Relaxed crystal structures

GeAs4Se7 (P-3m1), relaxed in vdW-DF-cx:
{"group": "P-3m1", "cell": {"a": 3.804, "c": 21.459}, "sites": [["Ge", "1a", 0, 0, 0], ["As", "2d", "1/3", "2/3", 0.1596], ["As", "2d", "1/3", "2/3", 0.4193], ["Se", "1b", 0, 0, 0.5], ["Se", "2c", 0, 0, 0.2269], ["Se", "2d", "1/3", "2/3", 0.6488], ["Se", "2d", "1/3", "2/3", 0.9224]]}

GeAs (C2/m), relaxed in vdW-DF-cx:
{"group": "C2/m", "cell": {"a": 15.362, "b": 3.819, "c": 9.436, "beta": 99.7}, "sites": [["Ge", "4i", 0.0689, 0, 0.0893], ["Ge", "4i", 0.2529, 0, 0.7153], ["Ge", "4i", 0.3733, 0, 0.5737], ["As", "4i", 0.0299, 0, 0.3359], ["As", "4i", 0.3507, 0, 0.3083], ["As", "4i", 0.3375, 0, 0.9613]]}

AsSe2 (C2), relaxed in vdW-DF-cx:
{"group": "C2", "cell": {"a": 15.734, "b": 3.885, "c": 11.753, "beta": 126.45}, "sites": [["As", "4c", 0.1261, 0, 0.4269], ["As", "4c", 0.1893, 0.9607, 0.0687], ["Se", "4c", 0.0349, 0.3983, 0.9327], ["Se", "4c", 0.0936, 0.4476, 0.5605], ["Se", "4c", 0.161, 0.9031, 0.8427], ["Se", "4c", 0.2026, 0.4472, 0.3446]]}
